Relaxed crystal structures

P4S5 (P21), relaxed in r2SCAN+D4:
{"group": "P2_1", "cell": {"a": 6.576, "b": 11.853, "c": 6.396, "beta": 117.43}, "sites": [["P", "2a", 0.197, 0.154, 0.4926], ["P", "2a", 0.5724, 0.1435, 0.7382], ["P", "2a", 0.4553, 0.1811, 1.016], ["P", "2a", 0.4193, 0.4073, 0.672], ["S", "2a", 0.1261, 0.1127, 0.7709], ["S", "2a", 0.6863, 0.2983, 0.6853], ["S", "2a", 0.127, 0.3259, 0.4042], ["S", "2a", 0.4266, 0.3591, 0.9951], ["S", "2a", 0.0369, 0.0593, 0.2172]]}

P2S2F3 (Cm), relaxed in r2SCAN+D4:
{"group": "Cm", "cell": {"a": 10.091, "b": 8.675, "c": 6.291, "beta": 101.21}, "sites": [["P", "2a", 0, 0, 0], ["P", "2a", 0.3885, 0, 0.2857], ["P", "4b", 0.1544, 0.37, 0.6279], ["S", "2a", 0.547, 0, 0.1098], ["S", "2a", 0.7142, 0, 0.351], ["S", "4b", 0.4574, 0.1867, 0.4932], ["F", "2a", 0.0587, 0, 0.2565], ["F", "2a", 0.9394, 0, 0.7386], ["F", "4b", 0.1064, 0.1319, 0.9647], ["F", "4b", 0.391, 0.3684, 0.0294]]}

P2NH3S2 (P1), relaxed in r2SCAN+D4:
{"group": "P1", "cell": {"a": 6.991, "b": 7.197, "c": 6.731, "alpha": 73.13, "beta": 58.78, "gamma": 68.15}, "sites": [["P", "1a", 0.087, -0.013, 0.214], ["P", "1a", -0.256, 0.041, 0.2032], ["P", "1a", 0.1425, 0.1649, -0.3085], ["P", "1a", 0.1917, -0.1898, -0.233], ["S", "1a", 0.246, 0.1956, -0.0786], ["S", "1a", -0.2185, 0.2656, -0.0922], ["S", "1a", 0.3052, -0.2654, 0.0239], ["S", "1a", -0.154, -0.1949, 0.0019], ["N", "1a", -0.1505, -0.2915, 0.5332], ["N", "1a", -0.3116, 0.3592, 0.4014], ["H", "1a", -0.2578, -0.2452, 0.6943], ["H", "1a", -0.0083, -0.3966, 0.5396], ["H", "1a", -0.2328, -0.3633, 0.5046], ["H", "1a", -0.1892, 0.4328, 0.285], ["H", "1a", -0.4688, 0.4557, 0.426], ["H", "1a", -0.3087, 0.321, 0.5574]]}

P4N2H4S5 (P1), relaxed in r2SCAN+D4:
{"group": "P1", "cell": {"a": 6.683, "b": 6.521, "c": 9.197, "alpha": 74.03, "beta": 55.82, "gamma": 106.66}, "sites": [["P", "1a", 0, 0.234, 0], ["P", "1a", 0.0523, -0.084, -0.0311], ["P", "1a", -0.4885, -0.0255, 0.2249], ["P", "1a", -0.2081, -0.206, 0.3917], ["S", "1a", -0.2598, -0.249, -0.0216], ["S", "1a", 0.0291, 0.2015, 0.2192], ["S", "1a", -0.6119, -0.3264, 0.483], ["S", "1a", 0.4451, 0.0189, -0.2586], ["S", "1a", -0.2283, -0.352, 0.6154], ["N", "1a", -0.045, -0.2638, 0.2024], ["N", "1a", -0.5674, 0.1612, 0.3545], ["H", "1a", 0.1272, -0.265, 0.1709], ["H", "1a", -0.48, 0.347, 0.2464], ["H", "1a", -0.4982, 0.1651, 0.4302], ["H", "1a", -0.7897, 0.0648, 0.468]]}

P2NH2S3 (P1), relaxed in r2SCAN+D4:
{"group": "P1", "cell": {"a": 8.331, "b": 6.901, "c": 6.94, "alpha": 61.27, "beta": 86.98, "gamma": 62.42}, "sites": [["P", "1a", -0.044, 0.27, -0.202], ["P", "1a", -0.022, -0.0827, -0.1943], ["P", "1a", 0.2124, -0.2548, 0.268], ["P", "1a", -0.2165, -0.0124, 0.1993], ["S", "1a", 0.1961, 0.0972, 0.0445], ["S", "1a", 0.2261, -0.3893, 0.0501], ["S", "1a", -0.2618, 0.3546, -0.0262], ["S", "1a", -0.2299, -0.1355, -0.0189], ["S", "1a", 0.4114, -0.4775, 0.5299], ["S", "1a", -0.3839, -0.0253, 0.3993], ["N", "1a", 0.0066, -0.1953, 0.3429], ["N", "1a", 0.2154, 0.0973, -0.4295], ["H", "1a", 0.0139, -0.2212, 0.5006], ["H", "1a", 0.1559, 0.2167, -0.5963], ["H", "1a", 0.2944, 0.157, -0.3934], ["H", "1a", 0.3037, -0.0779, -0.4069]]}

P2NH3S2 (Cm), relaxed in r2SCAN+D4:
{"group": "Cm", "cell": {"a": 9.122, "b": 9.796, "c": 6.363, "beta": 112.55}, "sites": [["P", "2a", 0, 0, 0], ["P", "2a", 0.1391, 0, 0.6021], ["P", "4b", 0.2803, 0.1604, 0.85], ["N", "4b", 0.0448, 0.3155, 0.542], ["H", "4b", 0.0453, 0.3825, 0.6639], ["H", "4b", 0.0843, 0.3661, 0.435], ["H", "4b", 0.4293, 0.2081, 0.4511], ["S", "2a", 0.4576, 0, 0.9918], ["S", "2a", 0.9226, 0, 0.6385], ["S", "4b", 0.1542, 0.172, 0.071]]}

P2NH3S2 (P1), relaxed in r2SCAN+D4:
{"group": "P1", "cell": {"a": 6.75, "b": 6.956, "c": 9.802, "alpha": 75.1, "beta": 46.48, "gamma": 102.34}, "sites": [["P", "1a", 0, 0.217, 0], ["P", "1a", 0.058, -0.0707, -0.0573], ["P", "1a", -0.5492, 0.0118, 0.279], ["P", "1a", -0.2678, -0.1703, 0.4406], ["S", "1a", -0.3432, -0.2374, 0.0405], ["S", "1a", 0.0403, 0.2082, 0.1948], ["S", "1a", -0.702, -0.2465, 0.5538], ["S", "1a", -0.0378, -0.2754, 0.2174], ["N", "1a", -0.5728, 0.2348, 0.3493], ["N", "1a", -0.1367, -0.7808, 0.6372], ["H", "1a", -0.4454, 0.401, 0.2105], ["H", "1a", -0.4757, 0.2613, 0.3942], ["H", "1a", -0.821, 0.1975, 0.4808], ["H", "1a", -0.0464, -0.6115, 0.596], ["H", "1a", -0.2922, -0.8974, 0.8047], ["H", "1a", -0.272, -0.8106, 0.6215]]}

(P4NHS4)(NH3) (P1), relaxed in r2SCAN+D4:
{"group": "P1", "cell": {"a": 6.399, "b": 6.48, "c": 9.047, "alpha": 65.74, "beta": 48.12, "gamma": 86.33}, "sites": [["P", "1a", 0, 0.217, 0], ["P", "1a", 0.2443, -0.0223, -0.1465], ["P", "1a", -0.4274, -0.0563, 0.2102], ["P", "1a", -0.1645, -0.2342, 0.399], ["S", "1a", -0.1338, -0.1458, -0.0685], ["S", "1a", -0.0029, 0.1389, 0.2482], ["S", "1a", -0.2665, -0.4401, 0.6781], ["S", "1a", 0.182, -0.289, 0.1281], ["N", "1a", -0.6042, 0.2676, 0.3586], ["N", "1a", -0.4402, -0.2553, 0.4157], ["H", "1a", -0.5765, 0.403, 0.2328], ["H", "1a", -0.5117, 0.3412, 0.3898], ["H", "1a", -0.8241, 0.1939, 0.5013], ["H", "1a", -0.644, -0.3564, 0.5758]]}

P2NH3S2 (P1), relaxed in r2SCAN+rVV10:
{"group": "P1", "cell": {"a": 7.02, "b": 7.21, "c": 6.849, "alpha": 73.45, "beta": 53.92, "gamma": 69.65}, "sites": [["P", "1a", 0.087, -0.013, 0.214], ["P", "1a", -0.2731, 0.0458, 0.2363], ["P", "1a", 0.125, 0.2092, -0.2994], ["P", "1a", 0.1807, -0.142, -0.2585], ["S", "1a", 0.248, 0.222, -0.0925], ["S", "1a", -0.2536, 0.2893, -0.027], ["S", "1a", 0.3181, -0.2337, -0.0357], ["S", "1a", -0.1765, -0.1707, 0.0183], ["N", "1a", -0.0841, -0.2746, 0.5045], ["N", "1a", -0.2807, -0.55, 0.4562], ["H", "1a", -0.2135, -0.2183, 0.6666], ["H", "1a", 0.0589, -0.361, 0.5159], ["H", "1a", -0.1537, -0.3668, 0.4822], ["H", "1a", -0.1462, -0.5868, 0.2853], ["H", "1a", -0.4346, -0.4888, 0.4562], ["H", "1a", -0.3064, -0.6768, 0.5722]]}

P2NH3S2 (P1), relaxed in r2SCAN+D4:
{"group": "P1", "cell": {"a": 7.051, "b": 7.256, "c": 6.889, "alpha": 73.57, "beta": 54, "gamma": 69.62}, "sites": [["P", "1a", 0.087, -0.013, 0.214], ["P", "1a", -0.273, 0.0415, 0.2405], ["P", "1a", 0.119, 0.2047, -0.2916], ["P", "1a", 0.1775, -0.1442, -0.2518], ["S", "1a", 0.2415, 0.2193, -0.0862], ["S", "1a", -0.2566, 0.2828, -0.0207], ["S", "1a", 0.3159, -0.2336, -0.032], ["S", "1a", -0.1764, -0.1741, 0.0242], ["N", "1a", -0.0865, -0.2787, 0.5102], ["N", "1a", -0.2868, -0.5528, 0.4639], ["H", "1a", -0.213, -0.2231, 0.6715], ["H", "1a", 0.0578, -0.3637, 0.5184], ["H", "1a", -0.1566, -0.3705, 0.4905], ["H", "1a", -0.1545, -0.5886, 0.2937], ["H", "1a", -0.4405, -0.4903, 0.4654], ["H", "1a", -0.3122, -0.6791, 0.5774]]}

P2NH3S2 (P1), relaxed in PBE+D3:
{"group": "P1", "cell": {"a": 6.941, "b": 7.257, "c": 6.802, "alpha": 73.1, "beta": 52.97, "gamma": 69.2}, "sites": [["P", "1a", 0.087, -0.013, 0.214], ["P", "1a", -0.278, 0.0596, 0.2302], ["P", "1a", 0.1378, 0.2294, -0.313], ["P", "1a", 0.1913, -0.1189, -0.284], ["S", "1a", 0.2656, 0.2298, -0.1053], ["S", "1a", -0.2544, 0.3094, -0.0289], ["S", "1a", 0.3296, -0.2225, -0.0575], ["S", "1a", -0.1767, -0.1482, -0.0024], ["N", "1a", -0.0711, -0.2617, 0.4826], ["N", "1a", -0.2568, -0.5302, 0.4318], ["H", "1a", -0.2122, -0.2067, 0.6495], ["H", "1a", 0.0709, -0.3499, 0.5009], ["H", "1a", -0.1368, -0.3548, 0.4526], ["H", "1a", -0.1167, -0.5824, 0.2634], ["H", "1a", -0.4088, -0.4642, 0.4236], ["H", "1a", -0.3001, -0.6488, 0.5638]]}

P2NH3S2 (P1), relaxed in r2SCAN+D4:
{"group": "P1", "cell": {"a": 7.051, "b": 7.251, "c": 6.331, "alpha": 94.57, "beta": 118.32, "gamma": 69.63}, "sites": [["P", "1a", 0.251, 0.032, 0.184], ["P", "1a", -0.0829, 0.087, 0.2099], ["P", "1a", -0.2224, 0.25, -0.3222], ["P", "1a", -0.1244, -0.0991, -0.2819], ["S", "1a", 0.1056, 0.2643, -0.1166], ["S", "1a", -0.3274, 0.3285, -0.0516], ["S", "1a", 0.2339, -0.1888, -0.0617], ["S", "1a", -0.2028, -0.1286, -0.0063], ["N", "1a", 0.3732, -0.2332, 0.4801], ["N", "1a", 0.1268, -0.5075, 0.4332], ["H", "1a", 0.4077, -0.1775, 0.6412], ["H", "1a", 0.5259, -0.3183, 0.4887], ["H", "1a", 0.2833, -0.3252, 0.4601], ["H", "1a", 0.0893, -0.5436, 0.2631], ["H", "1a", -0.0255, -0.4452, 0.4343], ["H", "1a", 0.2151, -0.6338, 0.5469]]}

(P4NHS4)(NH3) (P1), relaxed in r2SCAN+D4:
{"group": "P1", "cell": {"a": 6.589, "b": 6.179, "c": 8.952, "alpha": 76.18, "beta": 51.04, "gamma": 102.28}, "sites": [["P", "1a", 0, 0.217, 0], ["P", "1a", 0.1219, -0.0809, -0.0888], ["P", "1a", -0.4851, -0.0397, 0.2088], ["P", "1a", -0.2077, -0.245, 0.3808], ["S", "1a", -0.2326, -0.2249, -0.0495], ["S", "1a", -0.008, 0.1579, 0.2439], ["S", "1a", -0.2542, -0.4342, 0.6149], ["S", "1a", -0.6141, -0.3372, 0.4791], ["N", "1a", -0.5956, 0.1616, 0.3715], ["N", "1a", 0.0034, -0.2773, 0.1562], ["H", "1a", -0.5386, 0.3365, 0.2716], ["H", "1a", -0.4921, 0.1891, 0.4201], ["H", "1a", -0.8201, 0.0624, 0.51], ["H", "1a", 0.1711, -0.2992, 0.1285]]}
